Relaxed point defects in YPrSiTeO4 (Pbcm)

Each is one defect in a periodic cell, named by the atoms that it adds and removes. Nearby atoms may have rearranged, and its site needn't be the most stable one. Unless it was free, the lattice is the bulk crystal's, which may come from another functional.

Te in place of one Si atom (O64Pr16Si15Te17Y16, charge +2), loosely relaxed in r2SCAN:
128
Lattice="0 7.1744 -11.4764 0 7.1744 11.4764 12.203 7.1744 0" pbc="T T T"
Te 3.653 10.015 -8.606
Te 8.701 13.786 -8.614
Pr 11.726 14.534 -8.625
Pr 6.817 10.961 -8.518
O 0.321 9.111 -7.057
O 6.485 9.065 -6.954
O 5.789 12.674 -7.003
O 11.861 12.669 -7.049
O 4.431 7.711 -6.063
O 1.755 11.281 -6.056
O 7.827 11.363 -6.108
O 10.511 14.917 -6.06
Si 0.706 5.408 -5.77
Si 11.49 16.186 -5.763
Y 2.373 8.998 -5.705
Si 5.414 8.966 -5.7
Y 3.751 12.59 -5.685
Si 6.825 12.606 -5.715
Y 9.854 12.653 -5.724
Y 8.481 9.038 -5.635
O 1.684 6.685 -5.478
O 4.425 10.231 -5.392
O 10.539 10.224 -5.392
O 7.815 13.863 -5.401
O 0.335 8.928 -4.486
O 11.847 12.511 -4.502
O 6.446 8.876 -4.411
O 5.782 12.498 -4.44
Te 2.452 4.39 -3.008
Pr 11.542 10.55 -2.957
Pr 0.63 6.989 -2.902
Te 3.588 7.937 -2.882
Te 9.691 7.911 -2.894
Pr 5.438 10.567 -2.859
Te 8.591 11.509 -2.917
Pr 6.729 6.943 -2.845
Te 2.504 11.509 -2.849
Pr 6.735 14.174 -2.797
Te 9.7 15.094 -2.845
Pr 11.55 17.722 -2.845
O 0.279 1.739 -1.303
O 0.328 8.888 -1.279
O 6.398 8.872 -1.299
O 5.752 12.512 -1.256
O 11.854 12.455 -1.34
O 11.861 19.649 -1.282
O 5.771 5.255 -1.245
O 6.515 16.195 -1.23
O 4.02 3.163 -0.726
O 1.658 6.649 -0.39
O 7.789 6.646 -0.337
O 4.404 10.255 -0.317
O 10.443 10.254 -0.279
O 1.684 13.835 -0.334
O 7.84 13.782 -0.291
O 10.525 17.409 -0.298
Y 9.852 12.575 -0.167
Y 2.282 1.831 -0.116
Si 0.688 5.375 -0.052
Y 3.668 5.48 -0.135
Y 8.408 9.006 -0.11
Si 6.81 5.39 0.039
Y 2.345 9.02 -0.049
Si 5.352 8.956 -0.019
Si 11.446 8.994 -0.015
Si 6.81 12.548 0.017
Si 0.709 12.561 -0.008
Y 3.734 12.596 -0.024
Y 8.542 16.116 0.043
Si 11.509 16.145 0.017
Y 9.846 19.769 -0.035
O 1.674 4.123 0.275
O 4.339 7.712 0.27
O 10.483 7.719 0.297
O 7.742 11.236 0.265
O 1.708 11.311 0.317
Te 5.429 16.646 0.348
O 10.518 14.878 0.367
O 4.409 15.04 0.428
O 7.828 18.503 0.42
O 11.871 12.628 1.234
O 0.29 1.924 1.267
O 5.771 5.491 1.314
O 0.361 9.049 1.281
O 6.384 8.993 1.262
O 5.776 12.664 1.303
O 11.871 19.824 1.273
O 6.923 15.829 1.613
Pr 0.692 3.819 2.826
Te 2.494 6.363 2.835
Te 2.573 13.552 2.837
Pr 5.402 7.334 2.874
Te 9.343 9.646 2.876
Te 3.514 9.905 2.866
Pr 6.51 10.861 2.85
Pr 0.639 10.961 2.879
Te 9.031 12.689 2.861
Pr 11.6 14.528 2.86
Te 9.731 17.138 2.921
Pr 5.53 14.508 2.97
O 0.356 9.025 4.457
O 6.398 9.016 4.478
O 5.781 12.597 4.451
O 11.913 12.611 4.466
O 4.36 7.695 5.429
O 1.675 11.314 5.356
O 10.487 14.875 5.382
O 7.788 11.252 5.498
Si 0.745 5.355 5.74
Si 6.824 12.538 5.737
Y 3.724 12.584 5.733
Si 11.497 16.122 5.716
Si 5.362 8.942 5.752
Y 2.35 8.975 5.763
Y 8.429 9.037 5.882
Y 9.869 12.612 5.884
O 7.814 13.824 5.941
O 10.489 10.267 6.014
O 1.716 6.627 6.068
O 4.394 10.227 6.06
O 0.332 8.845 7.004
O 6.393 8.863 7.046
O 11.905 12.449 7.029
O 5.763 12.505 7.007
Pr 0.658 6.953 8.596
Te 3.59 7.893 8.614
Pr 5.38 10.564 8.552
Te 8.602 11.506 8.624

Pr in place of one O atom (O63Pr17Si16Te16Y16, charge +1, atomic moments summing to 1.3 μB), loosely relaxed in r2SCAN:
128
Lattice="0 7.1744 -11.4764 0 7.1744 11.4764 12.203 7.1744 0" pbc="T T T"
Te 3.58 9.939 -8.687
Pr 6.766 10.947 -8.652
Te 8.647 13.539 -8.602
Pr 11.547 14.582 -8.622
O 0.356 9.061 -7.025
O 6.451 9.073 -7.038
O 5.777 12.61 -7.021
O 11.86 12.652 -7.022
O 4.422 7.716 -6.074
O 1.703 11.308 -6.072
O 7.815 11.298 -6.051
O 10.523 14.899 -6.062
Y 2.374 8.991 -5.753
Si 5.402 8.985 -5.765
Si 0.708 5.391 -5.747
Y 8.474 8.994 -5.746
Y 3.751 12.571 -5.746
Si 6.819 12.555 -5.737
Y 9.84 12.578 -5.735
Si 11.51 16.164 -5.746
O 4.409 10.246 -5.458
O 1.689 6.651 -5.387
O 10.505 10.248 -5.442
O 7.797 13.834 -5.436
O 0.361 8.918 -4.473
O 6.448 8.903 -4.487
O 5.772 12.487 -4.459
O 11.864 12.483 -4.472
Te 2.542 4.411 -2.856
Pr 0.641 6.99 -2.918
Pr 6.784 6.993 -2.901
Te 3.595 7.99 -2.901
Te 9.689 8.004 -2.876
Pr 5.489 10.547 -2.91
Pr 11.55 10.596 -2.897
Te 2.533 11.575 -2.897
Te 8.652 11.572 -2.898
Pr 6.821 14.191 -2.883
Te 9.722 15.159 -2.889
Pr 11.573 17.748 -2.871
O 5.958 12.367 -1.387
O 0.312 1.812 -1.312
O 5.818 5.355 -1.293
O 0.351 8.884 -1.284
O 6.46 8.866 -1.282
O 11.88 12.499 -1.289
O 6.542 16.194 -1.333
O 11.876 19.628 -1.274
Pr 3.92 13.526 -0.779
O 4.468 3.133 -0.379
O 1.548 13.959 -0.367
O 1.716 6.656 -0.332
O 7.846 6.666 -0.304
O 4.383 10.083 -0.263
O 10.491 10.269 -0.308
O 7.837 13.813 -0.33
O 10.521 17.414 -0.323
Y 2.312 2.057 -0.104
Si 5.364 16.087 -0.079
Si 0.709 5.417 -0.009
Y 3.803 5.354 0.009
Si 6.859 5.398 -0.013
Y 2.34 8.799 -0.041
Si 5.429 8.861 0.001
Y 8.496 8.975 -0.004
Si 11.495 9.016 -0.009
Si 6.893 12.514 -0.043
Si 0.707 12.61 0.011
Y 9.87 12.58 -0.019
Si 11.496 16.143 -0.008
Y 8.455 16.174 -0.027
Y 9.861 19.74 -0.007
O 1.711 4.175 0.32
O 4.451 7.597 0.317
O 10.527 7.737 0.304
O 7.861 11.267 0.338
O 10.51 14.879 0.298
O 7.855 18.49 0.296
O 1.635 11.312 0.421
Y 3.718 11.685 1.159
O 5.801 12.622 1.213
O 6.455 16.233 1.231
O 0.342 1.94 1.262
O 5.817 5.443 1.271
O 0.345 9.023 1.271
O 6.443 9.025 1.295
O 11.881 12.657 1.275
O 11.857 19.861 1.29
Pr 0.656 3.8 2.89
Te 2.562 6.321 2.858
Pr 5.549 7.298 2.888
Te 9.723 9.979 2.88
Pr 6.871 10.941 2.919
Pr 0.549 10.963 2.88
Te 8.629 13.564 2.859
Pr 11.566 14.545 2.865
Pr 5.508 14.589 2.86
Te 9.685 17.129 2.856
Te 3.468 9.668 3.022
Te 2.497 13.635 2.995
O 6.447 9.053 4.449
O 5.768 12.624 4.431
O 0.326 9.049 4.459
O 11.876 12.657 4.462
O 4.43 7.7 5.443
O 1.691 11.296 5.418
O 7.804 11.304 5.397
O 10.495 14.884 5.421
Si 0.719 5.399 5.742
Si 5.401 8.983 5.736
Si 6.815 12.572 5.713
Y 9.849 12.575 5.735
Si 11.478 16.149 5.732
Y 2.316 8.988 5.777
Y 8.486 8.979 5.75
Y 3.747 12.582 5.787
O 4.406 10.253 6.01
O 10.523 10.252 6.047
O 7.799 13.837 6.031
O 1.706 6.665 6.053
O 0.318 8.899 7.014
O 6.455 8.926 7.009
O 5.779 12.499 6.999
O 11.873 12.496 7.019
Te 3.522 8.182 8.494
Pr 0.586 7.008 8.625
Pr 5.538 10.627 8.63
Te 8.66 11.59 8.574

Pr in place of one O atom (O63Pr17Si16Te16Y16, charge +3), loosely relaxed in r2SCAN:
128
Lattice="0 7.1744 -11.4764 0 7.1744 11.4764 12.203 7.1744 0" pbc="T T T"
Te 3.599 9.911 -8.697
Pr 6.773 10.95 -8.666
Pr 11.554 14.58 -8.655
Te 8.668 13.539 -8.619
O 0.363 9.038 -7.039
O 6.467 9.09 -7.025
O 5.793 12.607 -7.035
O 11.889 12.687 -7.044
O 4.452 7.707 -6.092
O 1.694 11.312 -6.085
O 7.84 11.307 -6.052
O 10.513 14.899 -6.07
Si 0.728 5.415 -5.763
Y 2.377 8.996 -5.759
Si 5.411 8.989 -5.757
Y 3.758 12.568 -5.778
Si 11.517 16.151 -5.76
Y 8.48 9.016 -5.732
Si 6.832 12.551 -5.749
Y 9.849 12.599 -5.739
O 1.744 6.659 -5.463
O 4.41 10.242 -5.456
O 10.519 10.262 -5.427
O 7.797 13.839 -5.429
O 0.367 8.896 -4.484
O 6.452 8.911 -4.476
O 5.782 12.479 -4.472
O 11.889 12.511 -4.487
Te 2.532 4.372 -2.883
Pr 0.644 6.991 -2.908
Pr 6.779 6.992 -2.904
Te 3.595 7.978 -2.907
Te 9.676 8.003 -2.859
Pr 5.509 10.559 -2.929
Pr 11.528 10.61 -2.899
Te 2.525 11.558 -2.947
Te 8.622 11.559 -2.875
Pr 6.864 14.181 -2.949
Te 9.73 15.142 -2.889
Pr 11.549 17.738 -2.911
O 5.869 12.471 -1.374
O 0.314 1.836 -1.319
O 5.81 5.362 -1.303
O 0.335 8.911 -1.304
O 6.445 8.89 -1.276
O 11.868 12.504 -1.29
O 6.465 16.086 -1.323
O 11.902 19.577 -1.274
Pr 3.758 13.383 -0.768
O 4.466 3.147 -0.374
O 1.514 13.979 -0.397
O 1.696 6.685 -0.349
O 7.848 6.661 -0.313
O 10.467 10.26 -0.304
O 7.819 13.819 -0.314
O 10.482 17.409 -0.338
O 4.388 10.162 -0.218
Y 2.3 2.14 -0.111
Y 2.323 8.838 -0.095
Si 0.696 5.439 -0.011
Y 3.802 5.412 -0.019
Si 6.855 5.399 -0.022
Si 5.421 8.9 0.005
Y 8.488 8.963 -0.006
Si 11.493 9.02 -0.016
Si 6.842 12.549 -0.035
Si 0.726 12.597 0.003
Y 9.85 12.574 -0.007
Si 5.33 16.098 -0.048
Y 8.44 16.146 -0.028
Si 11.482 16.162 -0.021
Y 9.86 19.705 -0.013
O 1.719 4.209 0.3
O 4.419 7.653 0.296
O 10.556 7.72 0.31
O 1.862 11.439 0.343
O 10.524 14.883 0.306
O 7.825 18.471 0.288
O 7.782 11.283 0.351
O 0.35 1.958 1.248
O 0.352 9.1 1.239
O 5.716 12.663 1.21
O 6.429 16.208 1.24
O 5.811 5.464 1.259
O 6.417 9.05 1.314
O 11.879 12.66 1.278
O 11.901 19.792 1.287
Y 3.816 11.514 1.43
Te 2.602 6.262 2.834
Te 2.545 13.664 2.837
Pr 11.583 14.55 2.849
Pr 0.651 3.797 2.901
Pr 5.575 7.291 2.883
Te 9.747 9.972 2.872
Pr 0.52 10.948 2.944
Pr 6.94 10.921 2.949
Te 8.648 13.569 2.855
Pr 5.574 14.593 2.941
Te 9.686 17.118 2.86
Te 3.349 9.485 3.096
O 5.774 12.594 4.43
O 0.327 9.037 4.485
O 6.438 9.047 4.458
O 11.882 12.683 4.455
O 1.7 11.316 5.376
O 7.819 11.298 5.393
O 10.479 14.893 5.444
O 4.434 7.676 5.509
Si 0.724 5.414 5.735
Si 5.4 8.97 5.75
Si 6.822 12.557 5.721
Y 9.855 12.597 5.734
Si 11.473 16.146 5.749
Y 8.499 8.994 5.768
Y 3.767 12.573 5.788
Y 2.306 9.007 5.868
O 4.392 10.231 6.026
O 10.541 10.249 6.042
O 7.789 13.834 6.031
O 1.721 6.672 6.06
O 0.309 8.896 7.041
O 6.457 8.929 7.022
O 5.777 12.48 7
O 11.874 12.505 7.012
Pr 0.545 6.999 8.623
Te 3.558 8.139 8.561
Pr 5.551 10.616 8.648
Te 8.645 11.575 8.574

Pr in place of one O atom (O63Pr17Si16Te16Y16, charge +5), loosely relaxed in r2SCAN:
128
Lattice="0 7.1744 -11.4764 0 7.1744 11.4764 12.203 7.1744 0" pbc="T T T"
Te 3.625 10.034 -8.61
Pr 6.793 10.957 -8.595
Te 8.642 13.544 -8.544
Pr 11.533 14.557 -8.549
O 6.451 9.05 -6.993
O 0.344 9.053 -7.012
O 5.777 12.648 -6.986
O 11.899 12.593 -7.011
O 4.424 7.68 -6.05
O 1.709 11.296 -6.065
O 7.778 11.279 -6.019
O 10.538 14.869 -6.024
Y 2.352 8.882 -5.808
Y 8.468 8.941 -5.761
Y 3.756 12.464 -5.842
Y 9.858 12.499 -5.766
Si 0.747 5.352 -5.733
Si 5.402 8.946 -5.717
Si 6.819 12.56 -5.705
Si 11.501 16.159 -5.725
O 1.701 6.649 -5.466
O 10.452 10.244 -5.474
O 4.421 10.207 -5.382
O 7.84 13.805 -5.378
O 0.356 8.927 -4.454
O 6.439 8.846 -4.432
O 11.929 12.409 -4.432
O 5.78 12.527 -4.397
Te 3.042 5.237 -2.852
Pr 6.815 6.931 -2.886
Pr 0.483 7.021 -2.898
Te 9.679 7.97 -2.879
Te 3.426 8.054 -2.861
Pr 5.603 10.536 -2.881
Pr 11.565 10.523 -2.857
Te 2.611 11.515 -2.904
Pr 7.115 14.136 -2.949
Te 8.668 11.493 -2.846
Te 9.74 15.261 -2.842
Pr 11.606 17.774 -2.839
Pr 3.951 14.043 -1.932
O 6.037 15.74 -1.464
O 6.451 8.797 -1.302
O 0.368 8.874 -1.262
O 11.915 12.424 -1.312
O 5.712 12.556 -1.251
O 11.965 19.715 -1.308
O 0.259 1.616 -1.183
O 5.865 5.326 -1.243
O 2.002 13.733 -0.451
O 7.834 13.821 -0.364
O 4.473 3.151 -0.308
O 1.712 6.608 -0.267
O 7.894 6.622 -0.252
O 4.42 10.081 -0.342
O 10.465 10.226 -0.292
O 10.564 17.433 -0.304
Si 0.825 12.591 -0.055
Si 0.723 5.344 -0.01
Si 6.894 5.366 0.036
Si 5.426 8.835 -0.012
Y 8.463 8.921 0.03
Y 9.849 12.49 0.036
Si 6.818 12.601 0.012
Si 5.214 16.056 -0.01
Si 11.517 16.148 0.007
Y 9.9 19.723 0.048
Y 2.333 8.722 0.111
Si 11.423 8.957 0.069
Y 8.503 16.089 0.132
Y 2.239 1.872 0.237
Y 3.829 5.274 0.203
O 1.729 4.081 0.252
O 4.435 7.588 0.321
O 1.652 11.229 0.335
O 7.744 11.293 0.308
O 10.527 14.878 0.316
O 7.839 18.415 0.338
O 10.443 7.702 0.396
Y 3.75 11.956 0.571
O 6.404 16.122 1.164
O 11.997 19.946 1.227
O 5.854 5.45 1.331
O 0.349 9.018 1.301
O 6.45 8.992 1.273
O 11.884 12.589 1.269
O 5.785 12.684 1.309
O 0.269 1.904 1.355
Pr 0.608 10.991 2.806
Te 8.623 13.575 2.826
Te 2.544 13.672 2.817
Pr 11.532 14.546 2.847
Te 9.696 17.166 2.841
Pr 0.617 3.82 2.948
Te 2.525 6.469 2.912
Pr 5.531 7.355 2.881
Te 3.618 9.998 2.859
Te 9.697 9.986 2.887
Pr 6.823 10.946 2.889
Pr 5.538 14.571 2.945
O 0.304 9.086 4.39
O 5.814 12.619 4.431
O 6.405 8.992 4.507
O 11.892 12.67 4.478
O 7.828 11.266 5.389
O 10.478 14.886 5.352
O 1.762 11.273 5.471
O 4.341 7.679 5.627
Y 2.306 8.901 5.574
Y 3.803 12.462 5.591
Y 8.484 8.955 5.68
Si 6.86 12.541 5.719
Y 9.854 12.529 5.701
Si 11.44 16.168 5.657
Si 0.731 5.387 5.755
Si 5.369 8.944 5.803
O 4.4 10.238 6.021
O 10.502 10.238 6.044
O 7.846 13.806 6.023
O 1.721 6.639 6.14
O 0.254 8.884 6.934
O 5.834 12.459 6.995
O 11.88 12.453 7.024
O 6.404 8.854 7.088
Pr 0.463 7.03 8.505
Te 2.738 9.368 8.607
Te 8.704 11.577 8.624
Pr 5.652 10.614 8.666

Pr in place of one O atom (O63Pr17Si16Te16Y16, charge -3, atomic moments summing to 1.3 μB), loosely relaxed in r2SCAN:
128
Lattice="0 7.1744 -11.4764 0 7.1744 11.4764 12.203 7.1744 0" pbc="T T T"
Te 3.601 9.914 -8.707
Pr 6.744 10.885 -8.647
Te 8.651 13.519 -8.599
Pr 11.55 14.554 -8.598
O 6.418 9.03 -7.038
O 0.343 9.075 -7.026
O 5.776 12.605 -7.017
O 11.83 12.632 -6.976
O 1.691 11.305 -6.103
O 10.53 14.9 -6.067
O 7.804 11.277 -6.044
O 4.366 7.701 -5.924
Y 2.379 8.961 -5.771
Si 5.38 8.961 -5.765
Y 8.432 8.96 -5.79
Si 0.694 5.378 -5.717
Si 6.822 12.547 -5.736
Y 9.835 12.533 -5.733
Y 3.75 12.554 -5.742
Si 11.504 16.174 -5.747
O 4.396 10.244 -5.494
O 10.475 10.227 -5.465
O 7.82 13.813 -5.468
O 1.642 6.65 -5.313
O 0.359 8.94 -4.479
O 6.434 8.916 -4.479
O 5.782 12.483 -4.458
O 11.847 12.453 -4.442
Te 2.556 4.485 -2.86
Pr 0.659 7.003 -2.914
Pr 6.752 7.02 -2.878
Te 9.682 8.017 -2.864
Pr 5.485 10.597 -2.86
Pr 11.577 10.583 -2.869
Te 2.529 11.61 -2.931
Te 8.681 11.56 -2.904
Te 9.746 15.202 -2.932
Pr 11.594 17.768 -2.856
Te 3.583 8.03 -2.842
Pr 6.815 14.176 -2.776
O 6.603 16.256 -1.366
O 0.318 1.761 -1.296
O 5.82 5.358 -1.29
O 0.372 8.884 -1.285
O 6.44 8.926 -1.264
O 6.087 12.284 -1.337
O 11.901 12.505 -1.301
O 11.844 19.708 -1.311
Pr 4.113 13.549 -0.821
O 8.035 13.857 -0.472
O 4.483 3.11 -0.419
O 1.734 6.635 -0.312
O 7.809 6.721 -0.31
O 10.535 10.288 -0.314
O 1.61 13.918 -0.322
O 10.559 17.441 -0.348
O 4.315 10.076 -0.221
Y 2.403 1.924 -0.072
Si 5.38 15.992 -0.138
Y 3.81 5.279 0.031
Si 0.726 5.392 -0.015
Si 6.867 5.42 -0.013
Y 2.361 8.798 0.003
Si 5.406 8.9 0.029
Si 11.503 9.006 0.002
Y 8.471 9.152 -0.032
Si 0.682 12.617 -0.019
Y 9.849 12.615 -0.043
Y 8.467 16.194 -0.043
Si 11.522 16.168 -0.01
Y 9.849 19.829 -0.035
Si 6.826 12.764 0.111
O 1.7 4.125 0.299
O 4.494 7.582 0.343
O 10.477 7.774 0.306
O 1.516 11.254 0.296
O 10.542 14.905 0.297
O 7.905 18.546 0.262
O 7.905 11.449 0.402
Y 3.529 11.802 1.179
O 6.47 16.339 1.179
O 0.339 1.897 1.279
O 5.828 5.414 1.273
O 0.355 9.016 1.278
O 6.463 9.043 1.293
O 11.901 12.654 1.27
O 11.835 19.9 1.257
O 5.705 12.214 1.365
Pr 5.512 14.477 2.525
Te 2.574 6.308 2.85
Pr 11.557 14.553 2.833
Te 9.688 17.132 2.839
Pr 0.672 3.78 2.856
Pr 5.542 7.294 2.877
Te 9.712 9.966 2.884
Pr 6.809 10.928 2.926
Pr 0.658 10.974 2.891
Te 8.615 13.579 2.857
Te 3.496 9.66 3.003
Te 2.446 13.698 3.145
O 11.863 12.646 4.431
O 0.304 9.019 4.46
O 6.452 9.003 4.471
O 5.754 12.627 4.465
O 7.798 11.304 5.431
O 10.474 14.862 5.429
O 4.429 7.669 5.464
O 1.676 11.281 5.458
Si 0.708 5.393 5.709
Y 2.306 8.969 5.739
Y 8.472 8.95 5.748
Si 6.805 12.576 5.725
Y 9.836 12.554 5.711
Si 11.454 16.133 5.724
Si 5.397 8.955 5.752
Y 3.757 12.587 5.774
O 1.685 6.666 6.002
O 4.419 10.241 6.002
O 10.512 10.26 6.034
O 7.8 13.835 6.044
O 0.291 8.894 7.006
O 6.457 8.908 7.017
O 5.785 12.507 7.027
O 11.868 12.494 6.989
Te 3.467 8.226 8.466
Pr 0.64 7.01 8.602
Pr 5.519 10.615 8.639
Te 8.68 11.621 8.569

Pr in place of one O atom (O63Pr17Si16Te16Y16, charge +2, atomic moments summing to 0.7 μB), loosely relaxed in r2SCAN:
128
Lattice="0 7.1744 -11.4764 0 7.1744 11.4764 12.203 7.1744 0" pbc="T T T"
Te 3.606 9.942 -8.696
Pr 11.559 14.582 -8.665
Pr 6.789 10.954 -8.647
Te 8.66 13.542 -8.609
O 11.899 12.678 -7.065
O 0.366 9.048 -7.046
O 6.471 9.095 -7.011
O 5.792 12.608 -7.013
O 4.45 7.719 -6.091
O 1.706 11.311 -6.064
O 10.525 14.895 -6.076
O 7.842 11.309 -6.041
Si 0.738 5.413 -5.785
Y 2.383 9.004 -5.767
Y 9.852 12.599 -5.751
Si 11.521 16.152 -5.766
Si 5.41 8.999 -5.744
Y 8.482 9.018 -5.718
Y 3.758 12.571 -5.741
Si 6.833 12.553 -5.728
O 1.743 6.663 -5.478
O 4.405 10.25 -5.447
O 10.524 10.261 -5.425
O 7.804 13.839 -5.426
O 0.373 8.896 -4.492
O 6.447 8.919 -4.461
O 5.783 12.481 -4.453
O 11.897 12.507 -4.51
Te 2.529 4.385 -2.877
Pr 0.635 6.986 -2.918
Pr 6.78 6.987 -2.903
Te 3.585 7.965 -2.923
Te 9.678 7.996 -2.863
Pr 5.474 10.572 -2.878
Pr 11.525 10.613 -2.915
Te 2.543 11.613 -2.871
Te 8.626 11.564 -2.873
Pr 6.829 14.182 -2.896
Te 9.723 15.137 -2.893
Pr 11.561 17.733 -2.908
O 5.874 12.456 -1.361
O 0.289 1.843 -1.333
O 5.811 5.355 -1.294
O 0.337 8.887 -1.301
O 6.454 8.857 -1.28
O 11.864 12.497 -1.291
O 6.534 16.165 -1.33
O 11.857 19.572 -1.288
Pr 3.775 13.549 -0.604
O 4.478 3.134 -0.382
O 1.698 6.665 -0.361
O 1.451 13.966 -0.409
O 7.845 6.662 -0.308
O 4.38 10.071 -0.272
O 10.458 10.267 -0.301
O 7.817 13.824 -0.311
O 10.498 17.401 -0.326
Y 2.284 2.124 -0.158
Y 2.326 8.786 -0.086
Si 5.378 16.096 -0.066
Si 0.693 5.429 -0.014
Y 3.803 5.361 0.019
Si 6.857 5.395 -0.016
Si 5.424 8.84 -0.002
Y 8.484 8.967 -0.003
Si 11.48 9.024 -0.02
Si 0.688 12.578 -0.013
Si 6.835 12.554 -0.029
Y 9.842 12.575 -0.007
Si 11.487 16.143 -0.018
Y 8.458 16.163 -0.021
Y 9.846 19.714 -0.019
O 1.714 4.206 0.32
O 4.432 7.588 0.299
O 10.537 7.728 0.305
O 10.515 14.873 0.304
O 7.845 18.481 0.293
O 7.778 11.287 0.359
O 1.736 11.357 0.368
O 0.339 1.96 1.239
O 0.352 9.052 1.249
O 5.721 12.666 1.228
O 6.457 16.236 1.248
O 5.82 5.446 1.272
O 6.423 9.016 1.299
Y 3.772 11.528 1.262
O 11.873 12.66 1.274
O 11.862 19.803 1.277
Te 2.572 6.311 2.847
Te 2.559 13.671 2.805
Pr 0.667 3.8 2.885
Pr 5.563 7.286 2.9
Te 9.726 9.976 2.876
Pr 6.907 10.93 2.934
Pr 0.56 10.955 2.893
Te 8.642 13.556 2.86
Pr 11.578 14.545 2.861
Pr 5.567 14.606 2.935
Te 9.695 17.126 2.87
Te 3.435 9.565 3.073
O 5.775 12.613 4.436
O 6.448 9.048 4.461
O 0.337 9.053 4.472
O 11.886 12.666 4.46
O 1.723 11.321 5.36
O 7.814 11.302 5.397
O 10.496 14.893 5.433
O 4.435 7.686 5.485
Si 0.727 5.408 5.742
Si 6.824 12.565 5.721
Y 9.857 12.588 5.736
Si 11.485 16.151 5.74
Y 2.318 9.001 5.839
Si 5.406 8.973 5.751
Y 8.498 8.987 5.768
Y 3.769 12.585 5.779
O 4.405 10.239 6.028
O 10.542 10.246 6.041
O 7.794 13.84 6.034
O 1.716 6.673 6.064
O 0.32 8.903 7.029
O 6.461 8.924 7.022
O 5.777 12.491 6.998
O 11.874 12.5 7.014
Te 3.576 8.121 8.545
Pr 0.549 6.998 8.63
Pr 5.542 10.623 8.638
Te 8.655 11.58 8.567

Pr in place of one O atom (O63Pr17Si16Te16Y16, charge +4, atomic moments summing to 0.6 μB), loosely relaxed in r2SCAN:
128
Lattice="0 7.1744 -11.4764 0 7.1744 11.4764 12.203 7.1744 0" pbc="T T T"
Te 3.527 9.948 -8.692
Pr 6.776 10.96 -8.675
Pr 11.569 14.565 -8.664
Te 8.702 13.516 -8.623
O 0.356 9.032 -7.041
O 6.459 9.12 -7.033
O 5.817 12.602 -7.02
O 11.89 12.697 -7.049
O 4.455 7.73 -6.113
O 1.688 11.313 -6.064
O 10.502 14.904 -6.063
O 7.865 11.314 -6.027
Si 0.733 5.421 -5.773
Si 5.409 9.01 -5.759
Si 11.509 16.151 -5.761
Y 2.366 9.034 -5.733
Y 8.478 9.037 -5.719
Y 3.784 12.607 -5.692
Si 6.85 12.554 -5.737
Y 9.854 12.616 -5.719
O 1.742 6.668 -5.471
O 4.406 10.259 -5.448
O 10.517 10.263 -5.407
O 7.802 13.851 -5.423
O 0.359 8.896 -4.484
O 6.451 8.924 -4.48
O 5.799 12.482 -4.457
O 11.898 12.51 -4.493
Te 2.519 4.348 -2.9
Pr 0.642 6.987 -2.925
Pr 6.781 6.994 -2.917
Te 3.595 7.946 -2.924
Te 9.683 7.993 -2.855
Pr 5.508 10.559 -2.924
Pr 11.526 10.611 -2.895
Te 2.526 11.535 -2.904
Te 8.627 11.571 -2.857
Pr 6.848 14.183 -2.936
Te 9.724 15.145 -2.892
Pr 11.545 17.748 -2.928
O 5.869 12.461 -1.362
O 0.312 1.834 -1.323
O 5.827 5.358 -1.324
O 0.306 8.909 -1.332
O 6.435 8.912 -1.271
O 11.876 12.532 -1.285
O 6.454 16.084 -1.311
O 11.921 19.557 -1.262
Pr 3.766 13.322 -0.667
O 4.46 3.15 -0.374
O 1.517 13.977 -0.383
O 10.458 17.409 -0.354
O 1.708 6.72 -0.302
O 7.854 6.669 -0.326
O 10.474 10.266 -0.305
O 7.801 13.819 -0.289
Y 2.304 8.907 -0.194
O 4.374 10.187 -0.171
Y 2.295 2.165 -0.148
Y 3.819 5.465 -0.117
Si 6.867 5.402 -0.036
Si 0.706 5.465 -0.006
Si 5.411 8.915 0.01
Y 8.489 8.976 -0.034
Si 11.492 9.019 -0.018
Si 6.834 12.538 -0.02
Si 0.739 12.591 0.017
Y 9.849 12.593 -0.021
Si 5.319 16.101 -0.039
Y 8.429 16.155 -0.034
Si 11.458 16.162 -0.041
Y 9.865 19.709 -0.032
O 1.727 4.231 0.278
O 4.414 7.661 0.264
O 10.558 7.718 0.306
O 10.502 14.883 0.296
O 7.835 18.472 0.275
O 7.792 11.284 0.367
O 1.899 11.451 0.389
O 0.348 1.962 1.245
O 5.826 5.473 1.24
O 0.322 9.112 1.213
O 5.7 12.621 1.23
O 6.397 9.076 1.325
O 11.897 12.685 1.293
O 6.412 16.222 1.254
O 11.906 19.783 1.293
Y 3.818 11.408 1.579
Te 2.833 5.939 2.837
Te 2.587 13.689 2.816
Pr 11.568 14.572 2.843
Pr 0.559 3.778 2.909
Pr 5.649 7.293 2.893
Te 9.739 9.932 2.869
Pr 6.995 10.928 2.94
Te 8.666 13.575 2.859
Te 9.679 17.115 2.862
Te 3.114 9.159 2.968
Pr 0.49 10.944 2.951
Pr 5.607 14.596 2.955
O 6.433 9.073 4.436
O 5.774 12.582 4.416
O 11.899 12.71 4.441
O 0.301 9.038 4.495
O 1.709 11.327 5.35
O 7.831 11.305 5.385
O 4.44 7.685 5.489
O 10.463 14.896 5.456
Si 0.734 5.43 5.729
Si 5.391 8.991 5.723
Si 6.82 12.552 5.715
Y 8.493 9.012 5.793
Y 3.768 12.607 5.812
Y 9.855 12.625 5.751
Si 11.464 16.142 5.768
Y 2.307 9.051 5.891
O 1.746 6.685 6.015
O 4.366 10.245 5.958
O 10.546 10.261 6.036
O 7.773 13.841 6.025
O 6.437 8.949 7.006
O 5.775 12.47 6.993
O 11.884 12.533 7.006
O 0.308 8.89 7.052
Pr 0.557 6.994 8.644
Te 3.58 8.075 8.582
Pr 5.546 10.603 8.649
Te 8.645 11.58 8.561
